Relaxed surfaces of LiAlTa2WO10 (P-421m)

Miller indices refer to the conventional cell with roughly a = 4.6 Å, c = 15.2 Å. A slab's termination, or an adsorbate's site, needn't be the most stable one. Unless it was free, the lattice is the bulk crystal's, which may come from another functional.

A (001) slab (2 Al, 2 Li, 20 O, 4 Ta and 2 W atoms), relaxed in r2SCAN:
30
Lattice="4.6306 0 0 0 4.6306 0 0 0 28.756" pbc="T T F"
Li 2.315 0 7.706
O 0.953 1.362 7.783
O 3.677 3.269 7.783
W 0 2.315 8.883
O 3.295 0.98 9.265
O 1.336 3.651 9.265
Ta 2.315 0 10.55
O 0.914 1.401 10.716
O 3.716 3.229 10.716
Al 0 2.315 12.054
O 3.25 0.935 12.194
O 1.381 3.696 12.194
Ta 2.315 0 13.605
O 0.893 1.423 13.586
O 3.738 3.208 13.586
O 3.208 0.893 15.17
Ta 0 2.315 15.151
O 1.423 3.738 15.17
O 0.935 1.381 16.562
O 3.696 3.25 16.562
Al 2.315 0 16.702
O 3.229 0.914 18.04
O 1.401 3.716 18.04
Ta 0 2.315 18.206
O 0.98 1.336 19.491
O 3.651 3.295 19.491
W 2.315 0 19.873
O 3.269 0.953 20.973
O 1.362 3.677 20.973
Li 0 2.315 21.05

A (101) slab (6 Al, 6 Li, 60 O, 12 Ta and 6 W atoms), relaxed in r2SCAN:
90
Lattice="4.6306 0 0 0 15.9162 0 0 0 28.3561" pbc="T T F"
O 4.194 4.65 6.602
O 2.836 13.916 7.617
O 1.149 2.784 8.177
W 0.109 4.268 8.172
O 3.773 9.122 8.275
O 1.205 11.07 8.329
O 3.101 0.969 8.366
Al 2.191 12.46 8.445
O 0.929 5.672 8.862
Li 0.029 7.422 8.87
Ta 2.502 15.215 8.932
O 3.295 3.86 9.243
Ta 4.567 10.149 9.444
O 1.228 13.672 9.404
O 3.601 12.053 9.459
Ta 2.336 2.196 9.753
O 1.286 0.481 10.086
O 1.05 8.713 10.127
O 3.295 7.085 10.215
O 3.705 14.894 10.299
Li 2.317 5.298 10.584
Ta 0.028 13.022 10.825
O 1.239 3.233 10.932
O 3.682 1.717 11.037
O 3.242 9.909 11.083
O 1.009 11.514 11.161
W 2.331 8.022 11.33
Al 0.032 0.183 11.554
O 3.672 4.541 11.891
O 1.351 6.7 11.958
O 0.853 14.401 11.991
O 3.182 12.711 12.068
W 0.031 3.206 12.445
Al 2.344 10.943 12.363
O 0.934 1.248 12.771
O 3.616 7.911 12.837
O 3.241 15.594 12.829
O 1.376 9.44 12.852
Li 4.609 5.949 13.174
Ta 2.322 14.011 13.369
O 3.34 2.489 13.633
O 1.009 4.054 13.607
O 3.67 10.682 13.724
O 1.389 12.216 13.689
Ta 0.004 8.816 14.094
Ta 2.319 1.038 14.262
O 1.355 15.088 14.632
O 3.324 5.8 14.749
O 1.025 7.365 14.724
O 3.704 13.554 14.667
Ta 0.006 11.758 14.987
Li 2.293 3.905 15.182
O 3.691 0.414 15.504
O 1.301 1.943 15.519
O 0.925 10.176 15.527
O 3.25 8.605 15.585
W 2.347 6.647 15.911
Al 0.029 14.827 15.993
O 0.867 13.059 16.288
O 3.666 3.154 16.399
O 3.169 11.369 16.365
O 1.357 5.313 16.465
Al 2.347 9.671 16.802
W 0.016 1.832 17.026
O 3.325 14.256 17.195
O 1.367 8.137 17.319
O 0.926 15.861 17.273
O 3.554 6.621 17.424
Ta 2.343 12.748 17.531
Li 0.002 4.555 17.772
O 0.98 2.769 18.141
O 1.39 10.876 18.057
O 3.366 1.141 18.229
O 3.601 9.373 18.27
Ta 0.021 7.658 18.603
O 1.286 13.717 18.897
Ta 2.251 15.621 18.913
O 3.543 12.098 18.952
O 0.979 5.994 19.113
Ta 0.187 10.554 19.424
Li 2.344 2.432 19.486
O 3.244 4.181 19.495
Al 4.507 13.31 19.911
O 0.786 8.885 19.99
O 3.52 14.7 20.027
O 1.457 0.732 20.081
W 2.425 5.586 20.184
O 3.464 7.07 20.179
O 0.52 11.854 20.739
O 1.879 5.204 21.754

A (110) slab (8 Al, 8 Li, 80 O, 16 Ta and 8 W atoms), relaxed in r2SCAN:
120
Lattice="6.5487 0 0 0 15.2277 0 0 0 27.5031" pbc="T T F"
O 1.637 6.581 7.184
O 1.637 10.195 7.188
O 1.637 13.023 7.384
O 1.637 0.812 7.623
O 1.637 3.69 7.629
Li 1.637 8.415 7.808
W 1.637 5.374 8.426
O 3.604 8.845 8.53
O 6.219 8.845 8.53
Ta 1.637 11.38 8.468
O 3.606 5.073 8.619
O 6.217 5.073 8.619
O 3.711 11.594 8.623
O 6.112 11.594 8.623
Ta 1.637 14.456 8.565
O 3.663 2.183 8.685
O 6.16 2.183 8.685
Al 1.637 2.27 8.704
O 3.706 14.437 8.673
O 6.117 14.437 8.673
Li 4.912 6.828 8.944
W 4.912 9.931 8.94
Ta 4.912 0.74 9.043
Ta 4.912 3.819 9.049
Al 4.912 12.962 9.012
O 1.637 6.32 9.937
O 1.637 0.763 10.104
O 1.637 10.239 10.104
O 1.637 13.129 10.057
O 1.637 3.464 10.164
O 4.912 10.025 10.758
O 4.912 13.069 10.832
O 4.912 0.786 10.877
O 4.912 3.629 10.882
O 4.912 6.541 10.857
Li 1.637 6.913 11.791
W 1.637 9.788 11.896
Al 1.637 12.914 11.865
Ta 1.637 0.78 11.991
Ta 1.637 3.851 11.997
O 0.312 8.647 11.972
O 2.963 8.647 11.972
O 0.234 5.106 12.129
O 3.04 5.106 12.129
O 0.324 11.569 12.05
O 2.951 11.569 12.05
O 0.365 14.429 12.145
O 2.91 14.429 12.145
O 0.3 2.17 12.16
O 2.974 2.17 12.16
Li 4.912 8.29 12.207
Ta 4.912 11.328 12.235
Al 4.912 2.309 12.276
W 4.912 5.492 12.274
Ta 4.912 14.386 12.292
O 4.912 0.772 13.369
O 4.912 3.717 13.427
O 4.912 6.697 13.524
O 4.912 12.939 13.49
O 4.912 10.107 13.602
O 1.637 10.107 13.901
O 1.637 6.697 13.979
O 1.637 12.939 14.013
O 1.637 0.772 14.134
O 1.637 3.717 14.076
Al 1.637 2.309 15.227
W 1.637 5.492 15.229
Ta 1.637 14.386 15.211
O 3.575 2.17 15.343
O 6.248 2.17 15.343
Li 1.637 8.29 15.296
Ta 1.637 11.328 15.268
O 3.509 5.106 15.374
O 6.315 5.106 15.374
O 3.639 14.429 15.358
O 6.184 14.429 15.358
Ta 4.912 0.78 15.512
Ta 4.912 3.851 15.506
O 3.586 8.647 15.531
O 6.237 8.647 15.531
O 3.598 11.569 15.453
O 6.225 11.569 15.453
W 4.912 9.788 15.607
Al 4.912 12.914 15.638
Li 4.912 6.913 15.712
O 1.637 0.786 16.626
O 1.637 3.629 16.621
O 1.637 6.541 16.646
O 1.637 10.025 16.746
O 1.637 13.069 16.672
O 4.912 3.464 17.339
O 4.912 0.763 17.4
O 4.912 10.239 17.399
O 4.912 13.129 17.446
O 4.912 6.32 17.566
Ta 1.637 0.74 18.46
Ta 1.637 3.819 18.454
Al 1.637 12.962 18.491
Li 1.637 6.828 18.559
W 1.637 9.931 18.563
O 0.389 2.183 18.818
O 2.885 2.183 18.818
Al 4.912 2.27 18.799
O 0.432 14.437 18.83
O 2.842 14.437 18.83
O 0.331 5.073 18.884
O 2.943 5.073 18.884
O 0.437 11.594 18.88
O 2.837 11.594 18.88
Ta 4.912 14.456 18.938
O 0.33 8.845 18.973
O 2.945 8.845 18.973
Ta 4.912 11.38 19.036
W 4.912 5.374 19.077
Li 4.912 8.415 19.695
O 4.912 0.812 19.88
O 4.912 3.69 19.875
O 4.912 13.023 20.119
O 4.912 6.581 20.319
O 4.912 10.195 20.315

A (100) slab (6 Al, 6 Li, 60 O, 12 Ta and 6 W atoms), relaxed in r2SCAN:
90
Lattice="4.6306 0 0 0 15.2277 0 0 0 28.4423" pbc="T T F"
O 3.199 4.909 7.282
O 3.345 8.662 7.289
O 2.904 2.054 7.363
O 2.59 11.455 7.494
O 2.841 14.278 7.583
Li 3.497 6.746 7.664
W 2.555 9.819 8.316
Ta 2.519 3.703 8.383
Ta 2.433 0.62 8.496
Al 2.274 12.894 8.62
O 1.11 8.974 8.801
O 1.232 2.031 9.249
O 1.226 4.913 9.179
O 1.234 14.394 9.358
O 1.231 11.692 9.504
O 3.763 6.569 9.639
O 3.73 3.575 9.801
O 3.685 0.712 9.884
O 3.572 9.991 9.86
O 3.595 12.976 9.931
W 0.103 5.436 10.568
Li 0.058 8.272 10.551
Al 0.086 2.234 10.698
Ta 4.619 11.286 10.841
Ta 0 14.34 10.857
O 1.068 6.592 11.456
O 0.869 0.737 11.642
O 0.981 3.628 11.551
O 1.026 10.047 11.771
O 0.889 12.968 11.808
O 3.397 5.097 11.948
O 3.274 2.161 12.086
O 3.313 8.614 12.2
O 3.159 14.401 12.223
O 3.214 11.525 12.261
Ta 2.374 3.878 12.945
Li 2.355 6.921 12.977
Ta 2.329 0.799 13.062
W 2.374 9.745 13.144
Al 2.316 12.891 13.16
O 1.38 2.217 13.938
O 1.359 5.141 13.917
O 1.419 14.439 13.988
O 1.405 8.612 14.057
O 1.409 11.537 14.066
O 3.725 3.691 14.377
O 3.72 6.615 14.386
O 3.734 0.789 14.455
O 3.674 10.087 14.525
O 3.695 13.011 14.504
Al 0.001 2.337 15.283
W 0.058 5.483 15.298
Ta 0.013 14.429 15.38
Li 0.04 8.306 15.465
Ta 0.059 11.349 15.498
O 0.843 0.827 16.219
O 0.899 3.703 16.181
O 0.998 6.614 16.242
O 0.959 13.067 16.357
O 1.081 10.131 16.494
O 3.204 2.259 16.634
O 3.342 5.18 16.671
O 3.184 14.491 16.8
O 3.297 11.6 16.892
O 3.383 8.635 16.986
Ta 2.315 0.888 17.586
Ta 2.304 3.942 17.601
Al 2.402 12.994 17.745
Li 2.373 6.955 17.892
W 2.418 9.792 17.875
O 1.28 2.252 18.511
O 1.256 5.237 18.583
O 1.415 11.652 18.642
O 1.37 14.516 18.558
O 1.448 8.659 18.803
O 3.547 3.536 18.939
O 3.549 0.834 19.084
O 3.547 13.197 19.193
O 3.541 10.315 19.264
O 3.425 6.254 19.641
Al 4.589 2.334 19.822
Ta 0.118 14.608 19.946
W 0.24 5.409 20.127
Ta 0.204 11.525 20.059
Li 1.182 8.481 20.779
O 0.526 0.95 20.86
O 0.275 3.773 20.949
O 0.588 13.173 21.08
O 1.03 6.566 21.153
O 0.884 10.319 21.16
